Relaxed structures: VP4

Films of VP4 with (001) faces were cut to different thicknesses. Each has the bulk's composition, and bare surfaces. The in-plane lattice was held at the bulk's, and all atoms relaxed.

VP4 (C2/m), relaxed in PBEsol (GPAW):
{"group": "C2/m", "cell": {"a": 9.955, "b": 3.138, "c": 5.16, "beta": 108.97}, "sites": [["P", "4i", 0.0642, 0.5, 0.7224], ["P", "4i", 0.2246, 0, 0.3366], ["V", "2a", 0, 0, 0]]}

The (001) surface of VP4 (C2/m), 4.9 Å film, relaxed in r2SCAN (VASP):
5
Lattice="5.2403 -0.0282 0 -0.9638 3.0568 0 0 0 16.2843" pbc="T T F"
P 3.254 1.026 6.39
P -0.149 1.633 7.115
V 1.604 0.506 8.142
P 2.394 2.435 9.17
P 4.232 3.015 9.894

The (001) surface of VP4 (C2/m), 4.9 Å film, relaxed in PBEsol (GPAW):
5
Lattice="5.2188 0.0004 0 -0.9435 2.9926 0 0 0 16.2843" pbc="T T F"
P 3.204 1.01 6.34
P -0.161 1.594 7.122
V 1.601 0.505 8.142
P 2.419 2.408 9.162
P 4.273 2.992 9.944

The (001) surface of VP4 (C2/m), 9.8 Å film, relaxed in r2SCAN (VASP):
10
Lattice="5.2403 -0.0282 0 -0.9638 3.0568 0 0 0 21.1623" pbc="T T F"
P 3.177 1.002 6.439
P -0.224 1.61 7.202
V 1.594 0.503 8.103
P 2.17 2.364 9.511
P 0.008 0.003 9.81
P -0.435 1.543 11.353
P 1.68 2.21 11.651
V 3.219 1.015 13.059
P 4.073 2.965 13.96
P 1.637 0.516 14.724

The (001) surface of VP4 (C2/m), 9.8 Å film, relaxed in PBEsol (GPAW):
10
Lattice="5.2188 0.0004 0 -0.9435 2.9926 0 0 0 21.1623" pbc="T T F"
P 3.118 0.983 6.378
P -0.252 1.565 7.189
V 1.567 0.494 8.102
P 2.17 2.329 9.502
P 0.018 0.006 9.789
P -0.435 1.508 11.374
P 1.689 2.177 11.66
V 3.235 1.02 13.06
P 4.111 2.941 13.973
P 1.684 0.531 14.784

The (001) surface of VP4 (C2/m), 14.6 Å film, relaxed in r2SCAN (VASP):
15
Lattice="5.2403 -0.0282 0 -0.9638 3.0568 0 0 0 26.0402" pbc="T T F"
P 3.198 1.008 6.445
P -0.198 1.618 7.199
V 1.609 0.507 8.114
P 2.19 2.371 9.509
P 0.019 0.006 9.833
P -0.414 1.55 11.39
P 1.682 2.211 11.662
V 3.209 1.012 13.02
P 3.772 2.87 14.379
P 1.592 0.502 14.65
P 1.158 2.045 16.207
P 3.264 2.709 16.531
V -0.431 1.544 17.926
P 1.376 0.434 18.841
P 3.22 1.015 19.595

The (001) surface of VP4 (C2/m), 14.6 Å film, relaxed in PBEsol (GPAW):
15
Lattice="5.2188 0.0004 0 -0.9435 2.9926 0 0 0 26.0402" pbc="T T F"
P 3.126 0.986 6.387
P -0.236 1.571 7.175
V 1.573 0.496 8.101
P 2.18 2.332 9.491
P 0.019 0.006 9.81
P -0.422 1.512 11.4
P 1.684 2.176 11.656
V 3.201 1.009 13.02
P 3.775 2.835 14.384
P 1.606 0.506 14.64
P 1.164 2.012 16.23
P 3.279 2.679 16.55
V -0.389 1.522 17.939
P 1.42 0.448 18.865
P 3.276 1.033 19.653

The (001) surface of VP4 (C2/m), 19.5 Å film, relaxed in r2SCAN (VASP):
20
Lattice="5.2403 -0.0282 0 -0.9638 3.0568 0 0 0 30.9182" pbc="T T F"
P 3.206 1.011 6.449
P -0.195 1.619 7.212
V 1.616 0.51 8.121
P 2.199 2.374 9.516
P 0.029 0.009 9.835
P -0.403 1.553 11.392
P 1.695 2.215 11.665
V 3.224 1.016 13.029
P 3.793 2.876 14.375
P 1.601 0.505 14.677
P 1.181 2.053 16.241
P 3.266 2.71 16.543
V -0.442 1.541 17.89
P 1.087 0.343 19.254
P 3.185 1.004 19.527
P 2.753 2.548 21.083
P 0.583 0.184 21.402
V 1.166 2.048 22.798
P 2.977 0.939 23.706
P -0.424 1.547 24.469

The (001) surface of VP4 (C2/m), 19.5 Å film, relaxed in PBEsol (GPAW):
20
Lattice="5.2188 0.0004 0 -0.9435 2.9926 0 0 0 30.9182" pbc="T T F"
P 3.126 0.986 6.381
P -0.239 1.57 7.176
V 1.572 0.496 8.097
P 2.179 2.332 9.488
P 0.019 0.006 9.803
P -0.421 1.512 11.394
P 1.687 2.177 11.652
V 3.206 1.011 13.02
P 3.786 2.839 14.372
P 1.607 0.507 14.661
P 1.177 2.016 16.257
P 3.273 2.677 16.546
V -0.422 1.512 17.899
P 1.097 0.346 19.266
P 3.205 1.011 19.524
P 2.765 2.517 21.115
P 0.605 0.191 21.43
V 1.212 2.027 22.821
P 3.024 0.953 23.742
P -0.342 1.537 24.537
